Relaxed structures: Fm-3m Ir(111) on Fm-3m Pd(111)

1 cell of Ir(111) on 1 of Pd(111), with [01-1] along [10-1]; the film is strained by +1.7% and +1.7% in the plane and −0.7% along its normal. The learned potential PET-MAD placed the film on the substrate, for up to three pairs of terminations. DFT then relaxed up to 6 Å on each side of the interface, with the rest of the substrate held and the rest of the film rigid, and the same atoms of each slab alone.

The interface (Ir6Pd6), relaxed in r2SCAN+rVV10:
12
Lattice="2.7557 0 0 -1.3779 2.3866 0 0 0 38.4" pbc="T T F"
Pd 1.381 0.795 7.048
Pd 0.001 1.588 9.304
Pd 0 0 11.531
Pd 1.374 0.801 13.77
Pd -0.01 1.602 16.014
Pd 2.751 0.005 18.258
Ir 1.378 0.797 20.471
Ir -0.016 1.601 22.625
Ir 2.744 0.009 24.823
Ir 1.357 0.809 27.023
Ir -0.019 1.606 29.21
Ir 2.738 0.016 31.347

The slab of Fm-3m Pd(111) alone (Pd6), relaxed in r2SCAN+rVV10:
6
Lattice="2.7557 0 0 -1.3779 2.3866 0 0 0 25.6" pbc="T T F"
Pd 1.381 0.795 7.205
Pd 0.001 1.588 9.46
Pd 0 0 11.688
Pd 1.376 0.799 13.914
Pd -0.006 1.599 16.138
Pd 2.741 0.004 18.395

The strained slab of Fm-3m Ir(111) alone (Ir6), relaxed in r2SCAN+rVV10:
6
Lattice="2.7557 0 0 -1.3779 2.3866 0 0 0 24" pbc="T T F"
Ir 1.381 0.793 6.577
Ir -0.017 1.601 8.72
Ir 2.735 0.011 10.903
Ir 1.36 0.804 13.112
Ir -0.016 1.601 15.298
Ir 2.741 0.011 17.435
